Relaxed point defects in GaAl3O6 (R3)

Each is one defect in a periodic cell, named by the atoms that it adds and removes. Nearby atoms may have rearranged, and its site needn't be the most stable one. Unless it was free, the lattice is the bulk crystal's, which may come from another functional.

One interstitial Cl atom (Al24ClGa8O48, charge -1), loosely relaxed in r2SCAN:
81
Lattice="-4.816 -8.3416 0 -9.632 0 0 -4.816 -2.7805 -8.7357" pbc="T T T"
Ga -14.514 -8.357 -8.445
Ga -9.665 -8.308 -8.35
Ga -7.238 -4.155 -8.448
Ga -12.083 -4.207 -8.242
O -13.515 -9.791 -7.662
O -8.717 -9.825 -7.718
O -16.248 -8.516 -7.735
O -13.704 -6.795 -7.665
O -11.028 -5.649 -7.71
O -6.312 -5.638 -7.712
O -13.915 -4.275 -7.701
O -6.487 -2.59 -7.661
O -11.407 -8.428 -7.637
O -8.91 -6.742 -7.61
O -8.957 -4.262 -7.648
O -11.26 -2.655 -7.603
Al -7.285 -6.995 -6.879
Al -12.055 -6.909 -6.754
Al -9.64 -2.792 -6.774
Al -4.859 -2.781 -6.78
Al -16.888 -9.748 -6.427
Al -14.487 -5.555 -6.395
Al -12.062 -9.718 -6.331
Al -9.643 -5.552 -6.305
O -12.622 -5.362 -5.887
O -15.549 -7.142 -5.752
O -8.069 -8.278 -5.573
O -15.22 -9.861 -5.537
O -10.393 -9.815 -5.523
O -12.818 -8.242 -5.519
O -10.585 -6.959 -5.461
O -7.976 -5.633 -5.5
O -10.348 -4.056 -5.495
O -5.622 -4.067 -5.526
O -12.988 -2.761 -5.526
O -8.138 -2.769 -5.494
Al -14.528 -8.414 -4.784
Al -9.637 -8.358 -4.653
Al -12.013 -4.125 -4.699
Al -7.24 -4.162 -4.623
Cl -14.032 -6.307 -4.234
Ga -7.257 -6.937 -4.128
Ga -4.821 -2.743 -4.059
Ga -9.605 -2.748 -4.047
Ga -11.953 -7.011 -3.85
O -11.028 -8.503 -3.276
O -6.189 -8.328 -3.32
O -8.987 -7.048 -3.311
O -11.265 -5.322 -3.316
O -8.692 -4.218 -3.294
O -6.562 -2.893 -3.291
O -11.347 -2.826 -3.303
O -3.988 -1.185 -3.319
O -8.832 -1.142 -3.285
O -6.535 -5.376 -3.237
O -3.829 -4.096 -3.21
Al -9.647 -5.545 -2.42
Al -2.373 -1.323 -2.43
O -13.117 -7.053 -2.286
Al -7.2 -1.454 -2.308
Al -4.753 -5.488 -2.226
Al -9.62 -8.361 -1.965
Al -7.253 -4.206 -1.954
Al -12.036 -4.064 -1.952
Al -14.357 -8.351 -1.859
O -7.947 -8.383 -1.167
O -10.446 -6.862 -1.202
O -10.374 -4.24 -1.167
O -8.011 -2.773 -1.153
O -10.544 -1.389 -1.172
O -5.66 -1.434 -1.172
O -5.6 -6.828 -1.107
O -8.184 -5.594 -1.134
O -5.598 -4.239 -1.116
O -3.163 -2.591 -1.138
O -12.962 -5.262 -0.929
O -7.917 -0.374 -0.922
Al -12.185 -6.953 -0.526
Al -7.249 -6.93 -0.268
Al -9.64 -2.781 -0.303
Al -4.816 -2.76 -0.28

One interstitial Cl atom (Al24ClGa8O48, charge +1), loosely relaxed in r2SCAN:
81
Lattice="-4.816 -8.3416 0 -9.632 0 0 -4.816 -2.7805 -8.7357" pbc="T T T"
Ga -9.651 -8.332 -8.458
Ga -14.46 -8.346 -8.448
Ga -12.064 -4.175 -8.436
Ga -7.226 -4.164 -8.324
O -13.473 -9.784 -7.682
O -8.689 -9.789 -7.722
O -11.371 -8.454 -7.657
O -16.219 -8.427 -7.71
O -13.694 -6.798 -7.672
O -8.871 -6.787 -7.666
O -11.1 -5.632 -7.651
O -13.801 -4.306 -7.663
O -8.98 -4.291 -7.665
O -11.241 -2.594 -7.732
O -6.282 -5.643 -7.643
O -6.47 -2.584 -7.629
Al -12.061 -6.987 -6.803
Al -7.247 -6.969 -6.775
Al -9.623 -2.772 -6.832
Al -4.851 -2.777 -6.827
Al -16.826 -9.694 -6.49
Al -14.495 -5.592 -6.355
Al -12.033 -9.738 -6.321
Al -9.628 -5.596 -6.348
O -12.942 -2.879 -5.804
O -15.072 -9.763 -5.657
O -12.839 -5.765 -5.562
O -10.344 -9.848 -5.479
O -12.786 -8.27 -5.51
O -7.995 -8.3 -5.521
O -15.385 -6.992 -5.512
O -10.557 -6.975 -5.503
O -7.965 -5.682 -5.525
O -10.368 -4.103 -5.537
O -5.577 -4.085 -5.509
O -8.099 -2.842 -5.536
Al -12.033 -4.444 -4.811
Al -14.44 -8.342 -4.668
Al -7.208 -4.237 -4.653
Al -9.639 -8.346 -4.624
Cl -11.959 -2.468 -4.208
Ga -12.063 -7.014 -4.052
Ga -7.236 -6.972 -4.06
Ga -9.446 -2.793 -4.122
Ga -4.924 -2.791 -3.989
O -11.113 -8.409 -3.277
O -13.807 -7.062 -3.302
O -8.985 -7.058 -3.304
O -6.457 -5.398 -3.303
O -11.291 -5.347 -3.329
O -8.664 -4.279 -3.308
O -3.879 -4.254 -3.314
O -6.63 -2.898 -3.277
O -8.857 -1.195 -3.312
O -6.292 -8.411 -3.247
O -4.153 -1.186 -3.182
O -10.991 -2.733 -2.817
Al -9.645 -5.564 -2.419
Al -4.844 -5.568 -2.421
Al -7.26 -1.389 -2.388
Al -2.455 -1.248 -2.181
Al -7.252 -4.178 -1.954
Al -14.468 -8.323 -1.949
Al -9.702 -8.328 -1.94
Al -12.063 -4.188 -1.909
O -12.801 -8.426 -1.161
O -10.437 -6.831 -1.183
O -5.611 -6.834 -1.153
O -12.978 -5.581 -1.173
O -8.149 -5.577 -1.154
O -5.57 -4.244 -1.153
O -8.035 -2.682 -1.158
O -8.034 -8.378 -1.082
O -10.384 -4.281 -1.117
O -3.193 -2.668 -1.135
O -5.776 -1.411 -1.124
O -10.566 -1.289 -0.988
Al -12.07 -6.953 -0.336
Al -7.242 -6.924 -0.264
Al -9.656 -2.778 -0.273
Al -4.843 -2.773 -0.278

One interstitial Cl atom (Al24ClGa8O48, charge +3), loosely relaxed in r2SCAN:
81
Lattice="-4.816 -8.3416 0 -9.632 0 0 -4.816 -2.7805 -8.7357" pbc="T T T"
Ga -9.66 -8.328 -8.474
Ga -7.224 -4.123 -8.469
Ga -12.078 -4.134 -8.438
Ga -14.479 -8.303 -8.228
O -8.858 -6.756 -7.768
O -8.994 -4.225 -7.808
O -8.692 -9.746 -7.675
O -11.152 -5.641 -7.714
O -6.495 -2.56 -7.653
O -13.503 -9.768 -7.625
O -16.241 -8.424 -7.637
O -11.371 -8.41 -7.643
O -13.704 -6.725 -7.596
O -6.326 -5.591 -7.632
O -13.794 -4.246 -7.592
O -11.313 -2.612 -7.581
Al -12.059 -6.975 -6.781
Al -7.281 -6.929 -6.789
Al -9.64 -2.78 -6.776
Al -4.88 -2.701 -6.808
Al -9.641 -5.519 -6.716
Al -12.094 -9.713 -6.314
Al -16.852 -9.645 -6.328
Al -14.565 -5.537 -6.349
O -10.24 -4.193 -5.59
O -15.2 -9.799 -5.505
O -10.442 -9.737 -5.506
O -12.807 -8.233 -5.493
O -8.023 -8.15 -5.508
O -15.424 -6.94 -5.504
O -10.455 -6.82 -5.489
O -8.115 -5.573 -5.502
O -5.624 -4.005 -5.531
O -8.172 -2.767 -5.496
O -3.446 -2.434 -5.371
O -12.874 -5.909 -5.338
Cl -12.627 -4.196 -5.065
Al -9.647 -8.319 -4.658
Al -7.23 -4.105 -4.674
Al -14.466 -8.322 -4.634
Al -9.727 -5.471 -4.397
Ga -9.731 -2.671 -4.051
Ga -4.966 -2.591 -4.06
Ga -7.189 -6.964 -4.046
Ga -12.122 -6.99 -3.9
O -3.892 -4.173 -3.514
O -11.08 -8.376 -3.275
O -6.281 -8.394 -3.278
O -13.861 -7.047 -3.26
O -8.996 -6.875 -3.326
O -6.503 -5.348 -3.323
O -8.812 -4.277 -3.312
O -6.652 -2.866 -3.295
O -8.882 -1.166 -3.277
O -4.095 -1.105 -3.265
O -11.115 -5.485 -3.196
O -11.317 -2.812 -3.159
Al -4.89 -5.587 -2.401
Al -7.291 -1.364 -2.389
Al -2.433 -1.36 -2.41
Al -9.64 -5.577 -2.025
Al -11.96 -4.114 -2.037
Al -7.255 -4.144 -1.957
Al -14.49 -8.33 -1.924
Al -9.675 -8.345 -1.908
O -12.951 -5.532 -1.252
O -5.543 -4.226 -1.255
O -7.982 -8.369 -1.167
O -8.046 -2.671 -1.156
O -3.204 -2.668 -1.241
O -5.792 -1.403 -1.177
O -12.802 -8.398 -1.129
O -5.615 -6.815 -1.132
O -8.115 -5.523 -1.073
O -10.564 -1.358 -1.074
O -10.395 -6.892 -1.032
O -10.392 -4.255 -1.03
Al -4.817 -2.757 -0.465
Al -12.085 -6.917 -0.272
Al -9.657 -2.749 -0.262
Al -7.248 -6.929 -0.249

One interstitial Cl atom (Al24ClGa8O48, charge +5), loosely relaxed in r2SCAN:
81
Lattice="-4.816 -8.3416 0 -9.632 0 0 -4.816 -2.7805 -8.7357" pbc="T T T"
Ga -9.632 -8.357 -8.457
Ga -7.267 -4.142 -8.5
Ga -12.09 -4.124 -8.449
Ga -14.462 -8.265 -8.218
O -8.87 -6.769 -7.752
O -9.013 -4.213 -7.787
O -16.231 -8.412 -7.658
O -11.155 -5.627 -7.729
O -6.551 -2.573 -7.682
O -8.674 -9.8 -7.605
O -13.502 -9.731 -7.604
O -11.349 -8.44 -7.628
O -13.689 -6.685 -7.553
O -6.349 -5.583 -7.642
O -13.839 -4.226 -7.649
O -11.294 -2.607 -7.599
Al -12.02 -6.976 -6.856
Al -4.967 -2.746 -6.903
Al -7.289 -6.936 -6.795
Al -9.627 -2.757 -6.794
Al -9.653 -5.516 -6.72
Al -16.804 -9.635 -6.391
Al -14.625 -5.483 -6.386
Al -12.088 -9.691 -6.309
O -10.3 -4.19 -5.561
O -15.207 -9.799 -5.497
O -10.364 -9.813 -5.526
O -8.007 -8.214 -5.514
O -12.779 -8.089 -5.481
O -15.43 -6.906 -5.511
O -10.496 -6.819 -5.488
O -8.148 -5.576 -5.503
O -12.909 -5.373 -5.45
O -5.626 -3.986 -5.519
O -12.891 -2.917 -5.458
O -8.182 -2.755 -5.488
Al -9.624 -8.355 -4.673
Cl -12.356 -4.121 -4.717
Al -7.251 -4.121 -4.671
Al -14.482 -8.283 -4.644
Al -9.707 -5.512 -4.389
Ga -7.18 -6.963 -4.036
Ga -9.679 -2.646 -4.033
Ga -5.053 -2.641 -4.017
Ga -12.09 -7.06 -3.893
O -3.918 -4.119 -3.356
O -11.045 -8.44 -3.298
O -6.264 -8.386 -3.287
O -13.838 -6.985 -3.312
O -8.999 -6.904 -3.342
O -6.517 -5.346 -3.316
O -8.844 -4.288 -3.309
O -6.716 -2.883 -3.286
O -4.058 -1.182 -3.338
O -8.868 -1.126 -3.292
O -11.16 -5.511 -3.226
O -11.348 -2.851 -3.203
Al -4.901 -5.58 -2.381
Al -7.295 -1.372 -2.373
Al -2.433 -1.35 -2.418
Al -9.644 -5.576 -2.025
Al -9.679 -8.36 -1.926
Al -14.49 -8.325 -1.931
Al -7.261 -4.152 -1.938
Al -12.001 -4.114 -1.902
O -7.996 -8.374 -1.201
O -12.958 -5.551 -1.195
O -5.56 -4.235 -1.237
O -8.055 -2.67 -1.156
O -3.206 -2.647 -1.202
O -5.792 -1.41 -1.189
O -12.802 -8.393 -1.142
O -10.396 -6.9 -1.064
O -5.605 -6.825 -1.127
O -8.128 -5.519 -1.054
O -10.582 -1.371 -1.122
O -10.394 -4.247 -1.027
Al -4.846 -2.764 -0.463
Al -12.056 -6.934 -0.289
Al -7.26 -6.94 -0.27
Al -9.661 -2.722 -0.278

One interstitial Cl atom (Al24ClGa8O48, atomic moments summing to 0.9 μB), loosely relaxed in r2SCAN:
81
Lattice="-4.816 -8.3416 0 -9.632 0 0 -4.816 -2.7805 -8.7357" pbc="T T T"
Ga -14.483 -8.341 -8.445
Ga -12.057 -4.191 -8.351
Ga -7.24 -4.147 -8.448
Ga -9.643 -8.316 -8.332
O -13.504 -9.783 -7.656
O -8.7 -9.808 -7.665
O -16.23 -8.486 -7.712
O -13.682 -6.777 -7.695
O -11.042 -5.621 -7.683
O -6.293 -5.616 -7.71
O -13.854 -4.267 -7.694
O -8.961 -4.258 -7.651
O -6.466 -2.59 -7.666
O -11.395 -8.433 -7.647
O -8.884 -6.742 -7.626
O -11.27 -2.621 -7.64
Al -7.259 -6.965 -6.85
Al -12.05 -6.911 -6.793
Al -9.64 -2.785 -6.783
Al -4.843 -2.789 -6.772
Al -16.887 -9.746 -6.372
Al -14.466 -5.548 -6.413
Al -12.049 -9.725 -6.334
Al -9.632 -5.546 -6.314
O -15.463 -7.098 -5.755
O -12.661 -5.476 -5.77
O -15.222 -9.865 -5.544
O -10.377 -9.824 -5.523
O -8.019 -8.259 -5.543
O -12.801 -8.227 -5.51
O -10.536 -6.98 -5.501
O -7.96 -5.639 -5.499
O -10.369 -4.06 -5.509
O -5.604 -4.086 -5.514
O -12.976 -2.784 -5.515
O -8.139 -2.775 -5.505
Al -14.512 -8.442 -4.775
Al -12.025 -4.145 -4.681
Al -9.605 -8.375 -4.649
Al -7.243 -4.155 -4.623
Ga -7.265 -6.928 -4.087
Cl -14.116 -6.369 -4.069
Ga -9.634 -2.776 -4.057
Ga -4.831 -2.751 -4.057
Ga -11.879 -7.013 -4.022
O -11.007 -8.498 -3.301
O -6.216 -8.353 -3.317
O -8.99 -7.047 -3.3
O -11.278 -5.346 -3.324
O -8.711 -4.213 -3.286
O -11.369 -2.852 -3.299
O -6.576 -2.878 -3.292
O -8.861 -1.175 -3.312
O -3.996 -1.199 -3.309
O -6.57 -5.342 -3.212
O -3.86 -4.112 -3.197
O -13.095 -7.206 -2.512
Al -9.66 -5.549 -2.415
Al -7.22 -1.408 -2.373
Al -2.394 -1.355 -2.424
Al -4.861 -5.398 -2.195
Al -9.627 -8.349 -1.965
Al -12.054 -4.107 -1.95
Al -14.419 -8.362 -1.893
Al -7.294 -4.16 -1.947
O -7.952 -8.389 -1.161
O -10.442 -6.855 -1.184
O -10.39 -4.244 -1.162
O -8.02 -2.695 -1.153
O -10.558 -1.395 -1.168
O -5.581 -6.82 -1.137
O -8.183 -5.577 -1.128
O -5.632 -4.199 -1.083
O -3.177 -2.622 -1.131
O -5.705 -1.407 -1.15
O -12.766 -8.574 -0.98
O -12.988 -5.402 -0.996
Al -12.085 -6.947 -0.323
Al -7.24 -6.925 -0.277
Al -9.654 -2.774 -0.303
Al -4.82 -2.743 -0.265

One interstitial Cl atom (Al24ClGa8O48, charge +2, atomic moments summing to 0.9 μB), loosely relaxed in r2SCAN:
81
Lattice="-4.816 -8.3416 0 -9.632 0 0 -4.816 -2.7805 -8.7357" pbc="T T T"
Ga -9.658 -8.324 -8.475
Ga -7.239 -4.136 -8.484
Ga -12.097 -4.13 -8.444
Ga -14.491 -8.309 -8.25
O -9 -4.215 -7.786
O -8.701 -9.753 -7.677
O -8.848 -6.754 -7.742
O -11.146 -5.618 -7.696
O -13.846 -4.239 -7.654
O -6.514 -2.572 -7.658
O -13.502 -9.759 -7.62
O -16.24 -8.422 -7.628
O -11.373 -8.42 -7.625
O -13.72 -6.731 -7.644
O -6.336 -5.585 -7.621
O -11.297 -2.605 -7.594
Al -12.079 -6.968 -6.814
Al -7.271 -6.928 -6.779
Al -9.618 -2.763 -6.773
Al -4.905 -2.702 -6.812
Al -9.628 -5.525 -6.704
Al -16.852 -9.636 -6.353
Al -14.552 -5.547 -6.361
Al -12.077 -9.706 -6.304
O -15.203 -9.809 -5.508
O -10.433 -9.783 -5.505
O -12.811 -8.219 -5.494
O -8.027 -8.172 -5.499
O -15.415 -6.952 -5.507
O -10.437 -6.824 -5.481
O -12.855 -5.869 -5.483
O -8.078 -5.59 -5.475
O -10.115 -4.188 -5.537
O -5.57 -4.031 -5.509
O -8.143 -2.759 -5.485
O -3.451 -2.491 -5.457
Cl -12.398 -4.116 -5.417
Al -9.669 -8.381 -4.654
Al -7.186 -4.087 -4.652
Al -14.464 -8.324 -4.628
Al -9.691 -5.504 -4.373
Ga -7.185 -6.96 -4.035
Ga -4.829 -2.766 -3.968
Ga -9.733 -2.684 -4.025
Ga -12.147 -6.925 -3.947
O -6.28 -8.392 -3.286
O -11.096 -8.348 -3.295
O -13.866 -7.031 -3.267
O -8.994 -6.888 -3.307
O -6.525 -5.35 -3.297
O -8.807 -4.274 -3.287
O -6.627 -2.871 -3.282
O -8.878 -1.166 -3.284
O -4.087 -1.127 -3.277
O -11.125 -5.476 -3.222
O -11.346 -2.798 -3.183
O -3.996 -4.186 -3.148
Al -4.881 -5.529 -2.384
Al -7.274 -1.362 -2.413
Al -2.432 -1.352 -2.404
Al -12.084 -4.115 -2.114
Al -9.683 -5.549 -2.026
Al -14.487 -8.31 -1.932
Al -9.68 -8.335 -1.933
Al -7.267 -4.145 -1.94
O -7.997 -8.352 -1.174
O -12.959 -5.565 -1.176
O -8.057 -2.663 -1.163
O -3.194 -2.622 -1.181
O -5.791 -1.394 -1.183
O -12.801 -8.399 -1.14
O -5.632 -6.818 -1.137
O -8.155 -5.522 -1.059
O -10.446 -4.238 -1.055
O -5.629 -4.247 -1.12
O -10.57 -1.345 -1.098
O -10.406 -6.886 -1.037
Al -4.834 -2.757 -0.46
Al -12.095 -6.92 -0.275
Al -7.255 -6.927 -0.251
Al -9.686 -2.747 -0.285

One interstitial Cl atom (Al24ClGa8O48, charge +4, atomic moments summing to 0.9 μB), loosely relaxed in r2SCAN:
81
Lattice="-4.816 -8.3416 0 -9.632 0 0 -4.816 -2.7805 -8.7357" pbc="T T T"
Ga -9.643 -8.348 -8.452
Ga -12.096 -4.127 -8.454
Ga -7.246 -4.14 -8.505
Ga -14.465 -8.285 -8.236
O -8.99 -4.216 -7.801
O -8.85 -6.769 -7.745
O -11.134 -5.605 -7.716
O -13.842 -4.231 -7.656
O -6.53 -2.574 -7.678
O -8.682 -9.792 -7.619
O -13.495 -9.739 -7.604
O -16.223 -8.431 -7.644
O -11.361 -8.423 -7.614
O -13.702 -6.703 -7.594
O -6.341 -5.589 -7.644
O -11.287 -2.621 -7.594
Al -4.946 -2.748 -6.865
Al -12.036 -6.938 -6.845
Al -7.273 -6.948 -6.792
Al -9.604 -2.768 -6.791
Al -9.616 -5.519 -6.726
Al -16.818 -9.662 -6.381
Al -14.607 -5.501 -6.389
Al -12.067 -9.678 -6.306
O -10.127 -4.192 -5.573
O -15.198 -9.811 -5.501
O -10.375 -9.819 -5.509
O -8.008 -8.224 -5.508
O -12.788 -8.091 -5.482
O -15.419 -6.926 -5.517
O -10.474 -6.818 -5.492
O -8.095 -5.603 -5.487
O -12.891 -5.484 -5.54
O -5.607 -4.016 -5.502
O -12.998 -2.812 -5.5
O -8.142 -2.734 -5.479
Cl -12.306 -4.096 -4.875
Al -9.64 -8.373 -4.668
Al -7.224 -4.109 -4.659
Al -14.482 -8.291 -4.64
Al -9.68 -5.517 -4.396
Ga -7.185 -6.958 -4.041
Ga -9.68 -2.659 -4.04
Ga -4.977 -2.708 -3.968
Ga -12.11 -7.023 -3.916
O -11.065 -8.411 -3.303
O -6.271 -8.385 -3.293
O -13.848 -6.988 -3.301
O -9.006 -6.896 -3.33
O -11.166 -5.488 -3.265
O -6.535 -5.351 -3.295
O -8.839 -4.287 -3.296
O -6.693 -2.883 -3.276
O -11.376 -2.838 -3.255
O -4.069 -1.163 -3.321
O -8.873 -1.135 -3.296
O -4.043 -4.121 -3.114
Al -4.911 -5.556 -2.369
Al -7.289 -1.368 -2.389
Al -2.439 -1.344 -2.422
Al -9.677 -5.556 -2.031
Al -12.08 -4.118 -1.978
Al -14.49 -8.314 -1.935
Al -9.679 -8.345 -1.935
Al -7.275 -4.151 -1.929
O -7.996 -8.359 -1.199
O -12.966 -5.566 -1.163
O -8.063 -2.666 -1.155
O -3.196 -2.624 -1.189
O -5.79 -1.403 -1.196
O -12.803 -8.396 -1.143
O -10.412 -6.891 -1.067
O -5.62 -6.826 -1.129
O -8.159 -5.52 -1.05
O -5.616 -4.251 -1.144
O -10.442 -4.236 -1.06
O -10.581 -1.37 -1.139
Al -4.844 -2.757 -0.462
Al -12.073 -6.932 -0.281
Al -7.262 -6.935 -0.262
Al -9.68 -2.737 -0.288
